Relaxed structures: amorphous Sb17Ge6Te77

A learned potential made each cell by melting and quenching, and DFT then relaxed it at 0 K.

A cell of the glass, with its volume free (Ge6Sb16Te75), relaxed in r2SCAN+rVV10:
97
Lattice="15.0975 0 0 0 15.0975 0 0 0 15.0975" pbc="T T T"
Sb 11.913 6.315 0.01
Te 5.344 8.262 0.061
Ge 7.798 3.602 0.19
Te 6.515 13.341 0.322
Te 2.834 0.067 0.615
Te 13.471 1.971 0.732
Te 1.998 12.525 0.961
Sb 4.749 4.745 1.125
Te 1.83 7.531 1.181
Te 9.572 0.545 1.314
Te 9.082 7.49 1.502
Te 6.064 2.227 1.643
Sb 0.837 4.884 1.616
Sb 12.877 14.434 1.931
Sb 6.811 9.779 2.049
Te 4.858 12.031 2.127
Ge 1.31 1.625 2.297
Te 7.826 5.16 2.328
Te 14.817 9.707 2.418
Te 13.212 7.289 3.063
Te 0.151 14.506 3.544
Te 11.769 4.612 3.616
Te 3.224 5.008 3.552
Te 13.081 11.615 3.717
Te 8.802 11.99 3.707
Sb 9.57 1.836 3.816
Te 5.653 8.175 4.011
Te 10.723 10.091 4.032
Te 3.296 2.124 4.2
Te 7.195 0.352 4.536
Te 2.883 10.001 4.662
Te 0.137 6.71 4.911
Te 11.475 0.035 5.044
Te 3.409 14.342 4.968
Te 14.301 3.786 5.245
Ge 13.97 1.028 5.304
Te 10.479 5.854 5.735
Te 6.229 4.552 5.847
Te 0.875 11.455 6.03
Te 4.838 11.54 5.981
Te 8.212 13.383 6.131
Te 7.736 8.357 6.375
Te 1.693 3.607 6.77
Sb 8.879 3.599 6.766
Te 14.416 8.66 6.882
Ge 4.868 2.621 7.317
Te 11.822 12.276 7.446
Te 14.652 14.608 7.45
Ge 5.641 9.539 7.502
Te 2.41 14.911 7.478
Te 3.718 7.68 7.561
Te 11.663 2.223 7.856
Sb 2.677 12.024 8.215
Te 7.127 1.354 8.255
Sb 6.21 6.095 8.343
Sb 13.474 6.357 8.405
Te 9.651 8.636 8.593
Te 9.434 11.384 8.68
Te 13.418 10.605 9.026
Te 0.849 5.109 9.056
Te 5.713 13.479 9.089
Te 8.945 5.043 9.206
Te 10.565 0.107 9.363
Te 4.571 4.107 9.687
Te 2.214 9.029 9.727
Te 6.149 10.683 9.835
Te 12.111 3.846 10.126
Te 0.413 12.812 10.161
Te 14.552 2.628 10.732
Sb 7.039 2.796 10.742
Te 13.781 7.73 10.85
Te 6.421 7.786 11.026
Te 2.051 15.022 11.159
Te 9.903 1.662 11.596
Ge 3.903 8.218 11.636
Te 12.161 11.76 11.615
Sb 4.539 13.777 11.648
Te 13.192 0.381 11.9
Sb 11.27 9.003 11.895
Te 1.077 10.743 12.029
Te 2.854 6.004 12.537
Te 8.791 14.291 12.543
Te 5.489 1.143 12.598
Te 10.379 5.681 12.839
Te 6.962 11.625 13.298
Te 6.393 4.678 13.386
Te 3.553 10.046 13.534
Sb 0.742 7.56 13.633
Te 11.07 13.271 13.783
Sb 0.106 0.661 13.909
Sb 7.943 7.473 13.854
Te 14.341 5.164 14
Te 9.239 10.185 14.092
Te 12.52 9.024 14.449
Te 10.276 2.789 14.892
Te 2.498 3.45 14.886
Te 14.426 13.124 14.889

A cell of the glass, with its volume free (Ge6Sb18Te79), relaxed in r2SCAN+rVV10:
103
Lattice="15.467 0 0 0 15.467 0 0 0 15.467" pbc="T T T"
Te 9.899 1.327 0.265
Te 2.806 1.46 0.303
Te 12.279 8.456 0.487
Sb 6.216 9.095 0.452
Te 6.436 12.956 0.463
Ge 9.072 3.733 0.833
Te 2.934 4.507 0.925
Te 12.406 11.582 1.468
Sb 6.856 0.712 1.585
Te 6.457 6.637 1.722
Te 3.996 9.857 1.925
Te 8.68 10.133 1.947
Te 15.293 4.256 2.146
Te 10.788 5.181 2.133
Te 4.358 12.956 2.289
Te 14.567 15.448 2.344
Te 6.98 3.445 2.397
Te 0.502 12.159 2.413
Te 10.372 13.251 2.72
Te 4.267 0.449 2.831
Te 13.314 2.374 2.81
Te 14.541 8.226 3.022
Te 10.286 1.633 3.443
Te 3.706 4.444 3.6
Sb 13.789 10.918 3.857
Te 9.383 8.453 4.014
Te 8.231 15.341 4.048
Sb 1.166 3.563 4.536
Te 1.49 7.968 4.519
Te 2.041 12.858 4.609
Te 5.549 10.748 5.026
Te 11.921 13.732 4.953
Te 13.18 6.608 5.31
Te 6.372 8.132 5.265
Te 0.743 15.269 5.284
Te 8.47 5.078 5.535
Ge 0.29 5.923 5.652
Sb 10.878 3.46 5.881
Te 11.486 9.594 5.942
Te 5.071 14.407 6.019
Te 5.849 3.565 6.483
Te 4.025 6.937 6.577
Te 10.428 12.078 6.624
Te 13.737 2.259 6.688
Ge 7.091 10.318 7.153
Te 9.724 1.408 7.416
Te 14.747 13.955 7.412
Te 3.196 2.999 7.524
Te 14.13 10.113 7.547
Te 2.951 9.329 7.586
Sb 2.954 0.141 7.777
Te 11.907 5.673 7.862
Te 6.736 13.277 7.917
Te 8.335 6.479 8.099
Te 0.754 5.92 8.211
Te 2.407 12.38 8.536
Sb 5.89 5.218 8.749
Sb 12.162 0.759 8.769
Sb 14.075 4.108 8.861
Te 5.264 9.538 9.147
Te 0.109 0.553 9.239
Te 6.924 0.878 9.392
Sb 13.869 8.033 9.428
Te 13.704 12.325 9.893
Sb 4.827 12.509 9.996
Te 9.636 13.772 10.045
Te 8.87 10.916 10.075
Te 4.337 0.17 10.368
Te 7.648 3.332 10.381
Te 11.686 2.781 10.701
Te 8.049 7.891 10.879
Te 0.736 8.859 10.904
Sb 0.929 11.929 11.129
Te 12.059 9.52 11.158
Ge 14.233 2.55 11.614
Te 1.338 14.899 11.653
Te 3.014 6.107 11.831
Te 13.417 14.532 11.793
Te 10.578 7.312 11.986
Te 14.342 5.257 12.21
Te 7.027 13.786 12.212
Te 4.368 3.57 12.366
Te 10.717 14.357 12.494
Sb 7.684 11.032 12.611
Te 3.774 10.994 12.824
Sb 8.4 2.042 13.095
Te 1.745 2.596 13.193
Sb 14.534 8.788 13.307
Te 4.841 7.354 13.585
Ge 1.146 5.28 13.716
Te 14.856 11.537 13.828
Ge 4.923 13.222 13.807
Te 8.571 4.763 13.922
Te 5.845 1.416 14.034
Te 10.143 11.292 13.995
Te 14.236 2.191 14.34
Te 2.565 14.251 14.445
Sb 5.548 4.929 15.031
Sb 9.634 8.686 14.981
Te 13.905 14.999 15.023
Te 1.191 8.08 15.122
Sb 2.007 10.771 15.225
Te 12.349 5.658 15.361

A cell of the glass, with its volume free (Ge6Sb16Te75), relaxed in r2SCAN+rVV10:
97
Lattice="15.1672 0 0 0 15.1672 0 0 0 15.1672" pbc="T T T"
Te 4.053 4.209 0.017
Te 0.931 11.026 0.021
Te 1.289 3.119 0.186
Te 8.45 3.727 0.371
Sb 8.994 6.741 0.834
Ge 9.683 13.848 0.798
Te 13.476 3.064 0.987
Sb 3.924 0.154 1.103
Ge 13.215 5.992 1.077
Te 11.655 12.099 1.071
Te 13.358 14.362 1.187
Te 12.665 8.813 1.274
Te 4.005 12.514 1.375
Te 9.537 9.693 1.707
Sb 2.513 5.645 1.904
Te 7.09 11.008 1.912
Te 4.202 8.162 1.979
Sb 6.23 3.962 2.435
Te 1.469 9.542 2.37
Sb 10.101 3.077 2.688
Te 6.84 6.939 2.688
Te 1.747 0.573 2.854
Te 10.844 5.857 2.872
Te 5.843 0.913 3.002
Te 9.05 14.712 3.203
Te 14.565 3.091 3.697
Sb 2.681 11.952 3.842
Te 14.558 5.948 3.97
Sb 13.997 11.196 4.149
Te 13.35 14.801 4.129
Te 3.823 4.594 4.215
Te 12.92 8.545 4.153
Te 6.83 12.027 4.505
Te 8.087 3.532 4.643
Ge 11.007 13.876 4.756
Sb 3.556 1.544 4.931
Te 11.31 11.217 4.979
Te 4.705 10.357 5.106
Te 12.141 2.457 5.283
Te 1.771 6.549 5.841
Te 8.367 8.488 6.063
Te 3.773 13.99 6.142
Te 6.62 6.289 6.232
Te 0.538 10.842 6.414
Sb 0.962 14.346 6.476
Te 0.951 2.01 6.631
Te 11.531 4.761 6.72
Te 7.477 15.063 6.758
Te 10.278 0.187 6.882
Te 5.155 3.459 7.235
Te 4.263 7.343 7.431
Te 0.241 8.254 7.436
Te 11.88 8.363 8.204
Te 7.147 2.055 8.515
Te 12.406 11.431 8.634
Te 9.669 11.776 8.666
Te 12.995 14.345 8.832
Sb 9.038 8.648 8.855
Te 12.61 3.73 9.032
Te 8.414 5.706 9.018
Te 2.33 2.919 9.157
Te 0.569 13.777 9.231
Te 3.54 12.849 9.625
Te 14.452 5.645 9.786
Te 6.081 9.193 9.933
Sb 5.21 6.303 10.082
Te 2.889 9.824 10.6
Te 6.113 13.642 10.566
Te 8.96 14.938 10.743
Sb 5.024 1.171 10.823
Te 12.442 7.399 10.76
Te 0.611 1.659 11.122
Te 0.103 9.847 11.08
Te 2.761 7.049 11.32
Ge 9.148 11.953 11.437
Te 3.715 3.974 11.6
Te 9.114 5.289 11.671
Sb 11.839 14.966 11.906
Te 9.794 9.237 12.228
Ge 7.256 8.768 12.267
Te 11.618 12.248 12.404
Te 15.161 12.552 12.392
Sb 2.907 12.728 12.359
Te 2.75 0.463 12.719
Sb 0.601 4.238 12.739
Te 6.801 6.224 12.946
Te 6.484 2.195 13.03
Ge 8.245 0.275 13.194
Te 12.88 3.576 13.188
Te 14.301 0.041 13.526
Te 11.747 6.035 13.911
Te 5.785 10.191 13.902
Sb 14.37 9.129 13.961
Te 3.964 8.094 14.263
Te 10.476 0.815 14.553
Te 7.439 13.388 14.644
Te 0.461 6.698 14.662

A cell of the glass, with its volume free (Ge6Sb18Te79), relaxed in r2SCAN+rVV10:
103
Lattice="15.4279 0 0 0 15.4279 0 0 0 15.4279" pbc="T T T"
Te 15.027 5.687 0.026
Sb 1.369 10.176 0.323
Te 7.582 8.975 0.497
Sb 5.505 12.713 0.809
Ge 9.08 6.723 0.999
Te 4.54 1.519 1.064
Te 2.214 6.121 1.241
Te 11.664 4.281 1.324
Te 1.345 1.113 1.386
Te 8.134 12.903 1.824
Te 12.018 10.954 1.953
Te 13.94 1.102 2.14
Te 5.193 6.181 2.09
Te 4.812 10.012 2.548
Te 0.811 9.482 2.983
Te 12.792 6.736 3.106
Te 4.618 14.256 3.078
Te 7.661 3.004 3.178
Te 11.341 13.299 3.343
Sb 7.586 10.497 3.585
Te 5.04 3.881 3.655
Te 1.546 4.478 3.67
Te 11.33 3.032 3.832
Te 10.045 7.265 3.895
Sb 14.086 13.902 3.856
Te 1.783 0.196 4.095
Te 2.766 11.1 4.16
Sb 7.221 14.536 4.396
Te 15.314 2.202 4.929
Sb 9.21 4.476 5.076
Te 12.658 9.824 5.066
Ge 2.233 6.583 5.256
Te 7.245 7.876 5.284
Sb 13.685 5.237 5.421
Te 10.106 11.031 5.59
Te 6.997 12.131 5.905
Te 14.31 11.781 6.035
Te 10.023 15.354 5.961
Te 13.715 0.098 6.135
Te 5.468 0.745 6.185
Te 15.301 7.397 6.374
Te 3.747 9.322 6.463
Sb 9.626 8.382 6.679
Te 10.753 2.711 7.035
Te 3.884 13.466 7.086
Te 1.236 14.521 7.095
Sb 2.019 2.041 7.402
Te 11.747 5.494 7.461
Te 2.93 5.134 7.558
Te 6.612 4.047 7.813
Ge 10.755 14.437 8.281
Te 2.942 11.162 8.398
Te 12.337 12.269 8.499
Te 6.739 0.101 8.618
Te 15.024 2.868 8.624
Te 5.011 7.909 8.764
Sb 0.637 5.967 9.142
Sb 7.781 6.627 9.218
Sb 8.539 2.471 9.297
Te 14.92 10.074 9.448
Te 8.638 13.474 9.503
Sb 6.089 10.409 9.617
Te 8.796 9.446 9.664
Te 11.551 0.925 9.942
Te 3.367 1.303 9.851
Sb 4.76 3.865 10.082
Te 1.593 8.487 10.338
Te 14.681 14.741 10.25
Te 9.942 4.903 10.802
Te 12.709 9.144 11.012
Te 10.921 12.216 10.998
Sb 0.63 2.35 11.262
Sb 0.872 12.623 11.303
Te 4.171 13.646 11.287
Te 1.986 4.959 11.589
Te 6.184 6.381 11.638
Te 13.418 6.449 11.56
Te 6.683 2.312 11.685
Sb 12.466 14.484 11.985
Te 13.577 3.347 12.438
Ge 7.913 4.568 12.409
Te 5.79 9.749 12.373
Te 9.81 8.371 12.625
Te 7.514 12.185 13.02
Te 8.991 14.783 12.991
Sb 0.371 7.209 13.073
Te 3.669 11.571 13.101
Te 14.178 11.813 13.119
Te 2.045 14.208 13.413
Ge 9.07 10.372 14.213
Te 0.11 2.971 14.415
Te 3.99 3.374 14.429
Te 5.504 15.182 14.552
Te 3.118 8.082 14.71
Ge 5.466 5.592 14.842
Te 11.122 7.223 14.812
Te 10.868 2.207 14.885
Te 11.132 11.825 14.883
Te 7.969 4.53 15.044
Te 12.853 0.037 15.218
Te 15.17 13.39 15.201
Te 8.293 0.678 15.282
Te 14.377 8.786 15.303

A cell of the glass, with its volume free (Ge6Sb16Te75), relaxed in r2SCAN+rVV10:
97
Lattice="15.0456 0 0 0 15.0456 0 0 0 15.0456" pbc="T T T"
Te 1.926 7.622 0.046
Te 14.928 9.604 0.105
Te 13.82 5.33 0.267
Sb 4.166 9.392 0.414
Te 14.139 1.217 0.599
Te 12.233 11.158 0.991
Te 10.528 2.484 1.176
Te 3.456 12.293 1.248
Te 3.445 1.383 1.387
Te 11.219 8.634 1.646
Te 8.349 4.223 1.728
Te 6.562 6.992 2.321
Te 7.616 10.8 2.417
Te 11.924 14.265 2.734
Ge 12.281 4.037 2.804
Te 14.741 14.507 2.931
Te 0.224 7.377 3.142
Te 8.605 13.368 3.188
Te 10.204 5.768 3.329
Te 4.216 8.328 3.301
Te 5.239 14.131 3.337
Te 0.836 3.142 3.404
Sb 2.427 5.626 3.553
Te 2.332 11.033 3.733
Te 5.932 3.671 4.193
Te 13.709 10.389 4.224
Sb 11.085 12.106 4.318
Te 9.122 0.97 4.704
Te 13.344 6.285 4.821
Te 6.762 10.172 4.969
Te 11.937 2.493 5.103
Te 6.394 0.916 5.326
Te 0.378 12.566 5.303
Sb 4.539 12.384 5.531
Sb 14.655 1.976 5.645
Te 10.06 8.996 5.635
Sb 8.839 4.292 5.697
Ge 12.63 8.651 5.904
Te 2.545 14.582 5.915
Te 7.034 6.501 6.312
Te 4.076 3.388 6.381
Te 2.76 5.983 6.363
Te 11.489 13.846 6.577
Te 1.275 8.692 6.692
Sb 8.439 11.613 6.8
Te 10.902 5.491 7.407
Te 6.492 13.706 7.416
Te 14.763 4.259 7.543
Te 7.871 2.615 8.038
Te 12.857 12.042 8.122
Sb 8.984 7.667 8.179
Te 13.79 8.391 8.279
Te 1.344 0.225 8.418
Te 6.848 9.933 8.413
Sb 6.046 4.758 8.597
Te 3.551 11.579 8.775
Te 11.661 1.523 8.993
Te 4.565 7.662 9.343
Sb 2.125 9.157 9.375
Sb 2.105 3.805 9.491
Te 4.847 0.777 9.597
Ge 13.6 3.146 9.599
Sb 9.941 3.956 9.815
Te 10.693 11.243 9.792
Ge 1.848 13.187 9.998
Te 8.97 14.311 9.984
Te 11.35 8.549 10.124
Te 7.809 6.114 10.517
Te 0.464 2.021 11.042
Te 4.669 3.294 11.002
Te 12.641 5.101 11
Te 14.937 11.776 11.026
Te 1.359 5.939 11.263
Te 6.71 14.966 11.46
Te 12.742 0.126 11.612
Te 7.759 10.209 11.676
Te 4.023 6.385 11.881
Sb 5.393 12.076 11.929
Ge 10.185 0.187 12.161
Te 2.967 14.189 12.165
Te 9.16 2.571 12.496
Te 3.416 10.027 12.619
Te 13.405 8.812 12.91
Sb 11.028 11.634 13.503
Sb 1.466 12.053 13.471
Sb 11.775 3.673 13.744
Te 10.132 5.989 13.7
Te 9.046 9.683 14.093
Te 13.734 14.021 14.059
Te 6.308 3.635 14.189
Te 9.499 13.93 14.285
Te 2.02 2.921 14.607
Te 6.352 7.447 14.634
Te 5.609 0.84 14.741
Ge 12.191 7.221 14.671
Te 5.889 12.657 14.66
Te 3.926 4.955 14.819

A cell of the glass, with its volume free (Ge6Sb18Te79), relaxed in r2SCAN+rVV10:
103
Lattice="15.4284 0 0 0 15.4284 0 0 0 15.4284" pbc="T T T"
Te 14.759 6.427 0.88
Te 9.734 12.639 1.328
Te 5.171 8.075 1.455
Te 11.187 2.829 1.616
Te 8.083 8.118 1.783
Ge 10.276 15.267 1.955
Te 7.888 2.98 2.069
Te 13.881 12.859 2.107
Te 6.62 14.226 2.116
Te 13.724 1.749 2.288
Te 12.522 9.556 2.38
Sb 4.154 0.252 2.538
Te 2.497 12.794 2.693
Te 0.848 15.341 2.686
Te 4.832 3.091 2.794
Te 2.055 3.919 2.888
Te 10.795 7.524 3.094
Te 1.707 8.206 3.126
Te 8.05 10.319 3.479
Te 12.318 14.611 3.783
Te 8.317 0.338 3.927
Te 4.651 11.152 3.884
Ge 10.943 3.72 4.073
Sb 10.607 11.888 4.126
Te 8.541 4.689 4.255
Te 13.047 5.137 4.605
Sb 14.832 8.54 4.742
Te 5.546 7.242 4.783
Ge 3.545 8.955 4.833
Te 14.935 11.355 5.253
Sb 14.064 2.583 5.399
Te 1.254 4.339 5.466
Sb 2.778 12.911 5.477
Te 8.664 13.361 5.536
Te 0.605 15.228 5.511
Te 11.198 1.635 5.614
Te 4.919 14.818 5.657
Sb 11.602 7.976 6.043
Te 7.616 8.996 5.98
Sb 3.012 1.688 6.059
Te 5.42 3.469 6.845
Te 10.269 10.347 6.87
Te 9.428 6.378 6.973
Sb 3.944 6.036 7.343
Te 0.417 7.955 7.405
Te 2.918 9.306 7.375
Te 14.273 10.829 7.908
Te 12.832 13.366 7.875
Te 11.445 4.711 8.173
Te 14.455 3.008 8.389
Te 12.894 7.015 8.643
Te 5.73 11.513 8.621
Sb 4.458 14.089 8.743
Te 2.568 1.369 8.844
Sb 0.002 15.164 8.752
Te 5.96 7.133 9.02
Te 10.695 0.596 9.118
Te 6.809 0.146 9.355
Te 2.135 5.422 9.495
Sb 5.515 2.652 9.551
Te 8.226 3.753 9.639
Te 1.19 12.619 9.55
Te 9.07 12.531 9.744
Ge 12.81 1.896 10.056
Sb 11.624 13.55 10.492
Te 2.518 9.482 10.795
Te 10.06 9.316 10.879
Sb 3.932 7.012 11.096
Ge 9.175 1.636 11.272
Sb 4.81 11.151 11.341
Te 14.376 0.227 11.37
Te 3.11 13.642 11.369
Te 7.615 5.611 11.704
Sb 11.284 6.882 11.748
Te 12.884 10.818 11.74
Te 11.387 3.327 11.808
Te 1.739 2.318 12.204
Te 15.196 5.044 12.237
Te 14.054 7.671 12.158
Te 7.901 12.512 12.41
Te 4.103 3.872 12.58
Te 6.298 8.562 12.638
Te 15.404 11.61 12.828
Te 10.267 14.857 13.204
Sb 9.067 9.989 13.48
Te 6.716 2.154 13.826
Te 12.124 1.468 13.867
Te 2.379 7.386 13.975
Te 8.547 4.443 14.083
Te 11.528 11.401 14.204
Te 10.465 7.035 14.449
Ge 4.495 8.849 14.526
Te 3.78 11.376 14.521
Te 14.109 4.317 14.705
Te 8.193 0.13 15.028
Sb 1.582 2.041 15.041
Te 3.72 5.131 14.989
Te 0.847 14.728 14.958
Te 3.849 0.286 15.051
Sb 13.187 8.548 15.057
Te 13.415 14.293 15.208
Te 0.059 10.407 15.337
Te 6.364 12.003 15.291
